Relaxed structures: P63/mmc Ti2AlN(0001) on Pm-3m TbZn(110)

12 cells of Ti2AlN(0001) on 5 of TbZn(110), with [1-210] along [1-1-2]; the film is strained by −0.7% and −2.7% in the plane and +1.1% along its normal. The learned potential PET-MAD placed the film on the substrate, for up to three pairs of terminations. DFT then relaxed up to 6 Å on each side of the interface, with the rest of the substrate held and the rest of the film rigid, and the same atoms of each slab alone.

The interface (24 Al, 24 N, 25 Tb, 48 Ti and 25 Zn atoms), relaxed in r2SCAN+rVV10:
146
Lattice="-7.0925 5.0151 0 -3.5462 -10.0303 0 0 0 38.4" pbc="T T F"
Tb -7.095 -5.02 7.19
Tb -3.549 -5.02 7.19
Tb -7.095 -0.005 7.19
Tb -3.549 -0.005 7.19
Tb -0.003 -0.005 7.19
Zn -5.322 -7.529 7.254
Zn -8.868 -2.514 7.254
Zn -5.322 -2.514 7.254
Zn -1.775 -2.514 7.254
Zn -5.322 2.501 7.254
Zn -8.862 -5.016 9.639
Zn -5.316 -5.016 9.639
Zn -8.862 0 9.639
Zn -5.316 0 9.639
Zn -1.769 0 9.639
Tb -3.544 -7.526 9.697
Tb -7.09 -2.511 9.697
Tb -3.544 -2.511 9.697
Tb -7.09 2.504 9.697
Tb -3.544 2.504 9.697
Zn -5.319 -7.523 12.191
Tb -7.093 -5.015 12.191
Tb -3.546 -5.015 12.191
Zn -8.866 -2.508 12.191
Zn -5.319 -2.508 12.191
Zn -1.773 -2.508 12.191
Tb -7.093 0 12.191
Tb -3.546 0 12.191
Tb 0 0 12.191
Zn -5.319 2.508 12.191
Zn -8.882 -4.964 14.569
Zn -5.365 -4.971 14.611
Zn -1.805 -5.007 14.608
Zn -5.322 -0.014 14.578
Zn -1.829 0.054 14.638
Tb -3.601 -7.448 14.698
Tb -3.56 -2.514 14.712
Tb -3.606 2.501 14.734
Tb -7.116 2.572 14.677
Tb -7.139 -2.48 14.792
Tb -3.557 -9.798 17.032
Tb -7.14 0.077 17.021
Tb -7.189 -5.07 17.103
Tb -3.639 -0.211 17.13
Tb -3.605 -4.952 17.177
Zn -5.598 -7.753 17.398
Zn -1.328 -2.311 17.446
Zn -5.599 2.568 17.439
Zn -5.614 -2.527 17.523
Zn -8.823 -2.374 17.492
Ti -4.354 1.899 19.747
Ti -5.248 -6.816 19.804
Ti -4.982 -3.955 19.847
Ti -9.979 -3.514 19.809
Ti -2.354 -2.697 19.817
Ti -7.328 -2.259 19.754
Ti -4.701 -1.01 19.848
Ti -2.01 0.238 19.777
Ti -7.033 0.679 19.835
Ti -6.732 3.594 19.767
Ti -2.575 -5.593 19.853
Ti -7.665 -5.199 19.875
N -3.585 -6.995 20.975
N -5.967 -5.326 21.007
N -3.302 -4.077 21.027
N -8.321 -3.643 20.983
N -5.673 -2.405 20.998
N -3.004 -1.141 20.981
N -8.007 -0.729 20.996
N -0.339 0.105 20.982
N -5.358 0.541 20.979
N -2.693 1.784 20.951
N -7.741 2.207 20.962
N -5.072 3.433 20.975
Ti -4.576 -8.387 22.147
Ti -1.327 -1.281 22.148
Ti -6.944 -6.731 22.164
Ti -4.282 -5.466 22.179
Ti -9.311 -5.048 22.166
Ti -1.614 -4.202 22.174
Ti -6.653 -3.785 22.172
Ti -3.986 -2.532 22.174
Ti -9.002 -2.116 22.163
Ti -6.346 -0.859 22.171
Ti -3.684 0.399 22.154
Ti -6.056 2.07 22.157
Al -5.256 -6.843 24.417
Al -2.596 -5.589 24.417
Al -7.62 -5.171 24.417
Al -4.961 -3.917 24.417
Al -9.985 -3.499 24.417
Al -2.301 -2.663 24.417
Al -7.325 -2.246 24.417
Al -4.665 -0.992 24.417
Al -2.006 0.262 24.417
Al -7.029 0.68 24.417
Al -4.37 1.934 24.417
Al -6.734 3.605 24.417
Ti -4.569 -8.383 26.637
Ti -6.934 -6.712 26.637
Ti -4.274 -5.458 26.637
Ti -9.298 -5.04 26.637
Ti -1.614 -4.204 26.637
Ti -6.638 -3.786 26.637
Ti -3.978 -2.532 26.637
Ti -9.002 -2.114 26.637
Ti -1.319 -1.278 26.637
Ti -6.343 -0.86 26.637
Ti -3.683 0.393 26.637
Ti -6.047 2.065 26.637
N -3.587 -6.994 27.819
N -5.951 -5.322 27.819
N -3.291 -4.068 27.819
N -8.315 -3.65 27.819
N -5.655 -2.397 27.819
N -2.995 -1.143 27.819
N -8.019 -0.725 27.819
N -0.336 0.111 27.819
N -5.36 0.529 27.819
N -2.7 1.783 27.819
N -7.724 2.201 27.819
N -5.064 3.454 27.819
Ti -5.261 -6.86 29.002
Ti -2.602 -5.606 29.002
Ti -7.626 -5.188 29.002
Ti -4.966 -3.934 29.002
Ti -9.99 -3.516 29.002
Ti -2.306 -2.68 29.002
Ti -7.33 -2.263 29.002
Ti -4.67 -1.009 29.002
Ti -2.011 0.245 29.002
Ti -7.035 0.663 29.002
Ti -4.375 1.917 29.002
Ti -6.739 3.589 29.002
Al -4.574 -8.404 31.242
Al -6.938 -6.733 31.242
Al -4.278 -5.479 31.242
Al -9.302 -5.061 31.242
Al -1.618 -4.225 31.242
Al -6.642 -3.807 31.242
Al -3.983 -2.553 31.242
Al -9.006 -2.135 31.242
Al -1.323 -1.3 31.242
Al -6.347 -0.881 31.242
Al -3.687 0.372 31.242
Al -6.051 2.044 31.242

The strained slab of P63/mmc Ti2AlN(0001) alone (24 Al, 24 N and 48 Ti atoms), relaxed in r2SCAN+rVV10:
96
Lattice="-7.0925 5.0151 0 -3.5462 -10.0303 0 0 0 25.6" pbc="T T F"
Ti -5.355 -6.823 7.094
Ti -2.696 -5.569 7.094
Ti -7.72 -5.151 7.094
Ti -5.06 -3.897 7.094
Ti -10.084 -3.48 7.094
Ti -2.4 -2.644 7.094
Ti -7.424 -2.226 7.094
Ti -4.764 -0.972 7.094
Ti -2.105 0.282 7.094
Ti -7.129 0.7 7.094
Ti -4.469 1.954 7.094
Ti -6.833 3.625 7.094
N -3.677 -6.956 8.249
N -6.041 -5.284 8.249
N -3.381 -4.03 8.249
N -8.405 -3.612 8.249
N -5.745 -2.358 8.249
N -3.086 -1.105 8.249
N -8.11 -0.687 8.249
N -0.426 0.149 8.249
N -5.45 0.567 8.249
N -2.79 1.821 8.249
N -7.814 2.239 8.249
N -5.154 3.493 8.249
Ti -4.659 -8.345 9.43
Ti -7.023 -6.674 9.43
Ti -4.364 -5.42 9.43
Ti -9.387 -5.002 9.43
Ti -1.704 -4.166 9.43
Ti -6.728 -3.748 9.43
Ti -4.068 -2.494 9.43
Ti -9.092 -2.076 9.43
Ti -1.409 -1.241 9.43
Ti -6.432 -0.823 9.43
Ti -3.773 0.431 9.43
Ti -6.137 2.103 9.43
Al -5.343 -6.805 11.682
Al -2.684 -5.551 11.682
Al -7.707 -5.133 11.682
Al -5.048 -3.879 11.682
Al -10.072 -3.461 11.682
Al -2.388 -2.625 11.682
Al -7.412 -2.208 11.682
Al -4.752 -0.954 11.682
Al -2.093 0.3 11.682
Al -7.116 0.718 11.682
Al -4.457 1.972 11.682
Al -6.821 3.643 11.682
Ti -4.657 -8.345 13.902
Ti -7.021 -6.673 13.902
Ti -4.361 -5.42 13.902
Ti -9.385 -5.002 13.902
Ti -1.701 -4.166 13.902
Ti -6.725 -3.748 13.902
Ti -4.065 -2.494 13.902
Ti -9.089 -2.076 13.902
Ti -1.406 -1.24 13.902
Ti -6.43 -0.823 13.902
Ti -3.77 0.431 13.902
Ti -6.134 2.103 13.902
N -3.674 -6.956 15.084
N -6.038 -5.284 15.084
N -3.378 -4.03 15.084
N -8.402 -3.612 15.084
N -5.742 -2.359 15.084
N -3.083 -1.105 15.084
N -8.106 -0.687 15.084
N -0.423 0.149 15.084
N -5.447 0.567 15.084
N -2.787 1.821 15.084
N -7.811 2.239 15.084
N -5.151 3.493 15.084
Ti -5.348 -6.822 16.267
Ti -2.689 -5.568 16.267
Ti -7.713 -5.15 16.267
Ti -5.053 -3.896 16.267
Ti -10.077 -3.478 16.267
Ti -2.393 -2.642 16.267
Ti -7.417 -2.224 16.267
Ti -4.758 -0.971 16.267
Ti -2.098 0.283 16.267
Ti -7.122 0.701 16.267
Ti -4.462 1.955 16.267
Ti -6.826 3.626 16.267
Al -4.661 -8.366 18.507
Al -7.025 -6.694 18.507
Al -4.365 -5.441 18.507
Al -9.389 -5.023 18.507
Al -1.705 -4.187 18.507
Al -6.729 -3.769 18.507
Al -4.07 -2.515 18.507
Al -9.093 -2.097 18.507
Al -1.41 -1.261 18.507
Al -6.434 -0.844 18.507
Al -3.774 0.41 18.507
Al -6.138 2.082 18.507

The interface (24 Al, 24 N, 25 Tb, 48 Ti and 25 Zn atoms), relaxed in r2SCAN+rVV10:
146
Lattice="-7.0925 5.0151 0 -3.5462 -10.0303 0 0 0 38.4" pbc="T T F"
Zn -5.322 -7.529 7.315
Tb -7.095 -5.02 7.252
Tb -3.549 -5.02 7.252
Zn -8.868 -2.514 7.315
Zn -5.322 -2.514 7.315
Zn -1.775 -2.514 7.315
Tb -7.095 -0.005 7.252
Tb -3.549 -0.005 7.252
Tb -0.003 -0.005 7.252
Zn -5.322 2.501 7.315
Zn -8.862 -5.016 9.701
Zn -5.316 -5.016 9.701
Zn -8.862 0 9.701
Zn -5.316 0 9.701
Zn -1.769 0 9.701
Tb -3.544 -7.526 9.758
Tb -7.09 -2.511 9.758
Tb -3.544 -2.511 9.758
Tb -7.09 2.504 9.758
Tb -3.544 2.504 9.758
Zn -5.319 -7.523 12.252
Tb -7.093 -5.015 12.252
Tb -3.546 -5.015 12.252
Zn -8.866 -2.508 12.252
Zn -5.319 -2.508 12.252
Zn -1.773 -2.508 12.252
Tb -7.093 0 12.252
Tb -3.546 0 12.252
Tb 0 0 12.252
Zn -5.319 2.508 12.252
Zn -8.885 -5.043 14.656
Zn -5.323 -4.98 14.683
Zn -1.789 -5.015 14.658
Tb -3.535 -2.522 14.736
Zn -5.326 -0.011 14.678
Zn -1.728 -0.015 14.678
Tb -3.535 -7.553 14.763
Tb -7.078 -7.514 14.768
Tb -7.086 -2.492 14.761
Tb -7.111 2.511 14.797
Tb -3.579 -5.334 17.149
Tb -7.174 -4.895 17.136
Tb -7.164 0.05 17.128
Tb -3.475 0.05 17.113
Tb -10.52 -4.968 17.212
Zn -5.047 -2.563 17.301
Zn -5.158 2.424 17.42
Zn -2.213 -2.618 17.479
Zn -5.615 -7.426 17.563
Zn -8.76 -2.465 17.595
Al -3.932 -7.366 19.649
Al -6.233 -2.541 19.652
Al -8.572 -0.877 19.698
Al -5.621 0.441 19.691
Al -8.056 2.001 19.681
Al -5.514 3.43 19.743
Al -6.073 -5.612 19.789
Al -3.682 -4.071 19.803
Al -8.704 -3.905 19.755
Al -3.373 -1.378 19.781
Al -3.14 1.648 19.794
Al -0.945 -0.11 19.882
Ti -3.053 -5.795 21.939
Ti -7.457 0.459 21.93
Ti -3.318 -8.746 21.987
Ti -5.669 -7.082 22.01
Ti -8.021 -5.392 21.983
Ti -5.394 -4.111 22.002
Ti -2.707 -2.861 21.997
Ti -7.775 -2.454 21.971
Ti -5.104 -1.216 21.973
Ti -2.456 0.047 22.047
Ti -4.812 1.736 21.991
Ti -7.167 3.387 22.002
N -6.779 -1.07 23.15
N -4.992 -8.604 23.194
N -7.354 -6.923 23.175
N -4.705 -5.661 23.17
N -9.715 -5.257 23.176
N -2.042 -4.423 23.152
N -7.07 -3.988 23.166
N -4.403 -2.737 23.168
N -9.442 -2.32 23.151
N -1.744 -1.486 23.196
N -4.135 0.184 23.179
N -6.485 1.848 23.165
Ti -8.454 -0.935 24.34
Ti -5.803 0.314 24.349
Ti -4.012 -7.199 24.36
Ti -6.381 -5.528 24.36
Ti -3.717 -4.277 24.353
Ti -8.743 -3.857 24.353
Ti -6.087 -2.602 24.356
Ti -3.433 -1.354 24.369
Ti -0.757 -0.1 24.376
Ti -3.135 1.573 24.373
Ti -8.152 1.983 24.361
Ti -5.492 3.241 24.363
Al -3.337 -8.751 26.593
Al -5.701 -7.079 26.593
Al -3.042 -5.826 26.593
Al -8.065 -5.408 26.593
Al -5.406 -4.154 26.593
Al -2.746 -2.9 26.593
Al -7.77 -2.482 26.593
Al -5.11 -1.228 26.593
Al -2.45 0.025 26.593
Al -7.474 0.443 26.593
Al -4.815 1.697 26.593
Al -7.179 3.369 26.593
Ti -4.023 -7.213 28.821
Ti -6.388 -5.541 28.821
Ti -3.728 -4.287 28.821
Ti -8.752 -3.869 28.821
Ti -6.092 -2.615 28.821
Ti -3.432 -1.362 28.821
Ti -8.456 -0.944 28.821
Ti -0.773 -0.108 28.821
Ti -5.797 0.31 28.821
Ti -3.137 1.564 28.821
Ti -8.161 1.982 28.821
Ti -5.501 3.235 28.821
N -5.009 -8.602 30.001
N -7.373 -6.931 30.001
N -4.713 -5.677 30.001
N -9.737 -5.259 30.001
N -2.053 -4.423 30.001
N -7.077 -4.005 30.001
N -4.418 -2.751 30.001
N -9.441 -2.333 30.001
N -1.758 -1.498 30.001
N -6.782 -1.08 30.001
N -4.122 0.174 30.001
N -6.486 1.846 30.001
Ti -3.335 -8.744 31.183
Ti -5.699 -7.072 31.183
Ti -3.039 -5.818 31.183
Ti -8.063 -5.4 31.183
Ti -5.403 -4.146 31.183
Ti -2.744 -2.893 31.183
Ti -7.767 -2.475 31.183
Ti -5.108 -1.221 31.183
Ti -2.448 0.033 31.183
Ti -7.472 0.451 31.183
Ti -4.812 1.705 31.183
Ti -7.176 3.376 31.183

The strained slab of P63/mmc Ti2AlN(0001) alone (24 Al, 24 N and 48 Ti atoms), relaxed in r2SCAN+rVV10:
96
Lattice="-7.0925 5.0151 0 -3.5462 -10.0303 0 0 0 25.6" pbc="T T F"
Al -3.998 -7.189 7.072
Al -6.362 -5.517 7.072
Al -3.702 -4.263 7.072
Al -8.726 -3.845 7.072
Al -6.066 -2.591 7.072
Al -3.407 -1.338 7.072
Al -8.43 -0.92 7.072
Al -0.747 -0.084 7.072
Al -5.771 0.334 7.072
Al -3.111 1.588 7.072
Al -8.135 2.006 7.072
Al -5.475 3.26 7.072
Ti -3.319 -8.727 9.307
Ti -5.684 -7.055 9.307
Ti -3.024 -5.801 9.307
Ti -8.048 -5.383 9.307
Ti -5.388 -4.129 9.307
Ti -2.728 -2.876 9.307
Ti -7.752 -2.458 9.307
Ti -5.093 -1.204 9.307
Ti -2.433 0.05 9.307
Ti -7.457 0.468 9.307
Ti -4.797 1.722 9.307
Ti -7.161 3.393 9.307
N -4.994 -8.594 10.508
N -7.359 -6.922 10.508
N -4.699 -5.668 10.508
N -9.723 -5.25 10.508
N -2.039 -4.415 10.508
N -7.063 -3.997 10.508
N -4.403 -2.743 10.508
N -9.427 -2.325 10.508
N -1.744 -1.489 10.508
N -6.767 -1.071 10.508
N -4.108 0.183 10.508
N -6.472 1.854 10.508
Ti -4.009 -7.206 11.686
Ti -6.373 -5.534 11.686
Ti -3.714 -4.28 11.686
Ti -8.737 -3.862 11.686
Ti -6.078 -2.609 11.686
Ti -3.418 -1.355 11.686
Ti -8.442 -0.937 11.686
Ti -0.758 -0.101 11.686
Ti -5.782 0.317 11.686
Ti -3.123 1.571 11.686
Ti -8.146 1.989 11.686
Ti -5.487 3.243 11.686
Al -3.329 -8.749 13.918
Al -5.693 -7.077 13.918
Al -3.033 -5.824 13.918
Al -8.057 -5.406 13.918
Al -5.397 -4.152 13.918
Al -2.738 -2.898 13.918
Al -7.761 -2.48 13.918
Al -5.102 -1.226 13.918
Al -2.442 0.028 13.918
Al -7.466 0.445 13.918
Al -4.806 1.699 13.918
Al -7.17 3.371 13.918
Ti -4.015 -7.211 16.146
Ti -6.379 -5.539 16.146
Ti -3.719 -4.285 16.146
Ti -8.743 -3.867 16.146
Ti -6.084 -2.613 16.146
Ti -3.424 -1.36 16.146
Ti -8.448 -0.942 16.146
Ti -0.764 -0.106 16.146
Ti -5.788 0.312 16.146
Ti -3.128 1.566 16.146
Ti -8.152 1.984 16.146
Ti -5.493 3.237 16.146
N -5 -8.6 17.326
N -7.364 -6.929 17.326
N -4.705 -5.675 17.326
N -9.728 -5.257 17.326
N -2.045 -4.421 17.326
N -7.069 -4.003 17.326
N -4.409 -2.749 17.326
N -9.433 -2.331 17.326
N -1.749 -1.496 17.326
N -6.773 -1.078 17.326
N -4.113 0.176 17.326
N -6.478 1.848 17.326
Ti -3.326 -8.742 18.508
Ti -5.69 -7.07 18.508
Ti -3.031 -5.816 18.508
Ti -8.054 -5.398 18.508
Ti -5.395 -4.144 18.508
Ti -2.735 -2.891 18.508
Ti -7.759 -2.473 18.508
Ti -5.099 -1.219 18.508
Ti -2.44 0.035 18.508
Ti -7.463 0.453 18.508
Ti -4.804 1.707 18.508
Ti -7.168 3.378 18.508
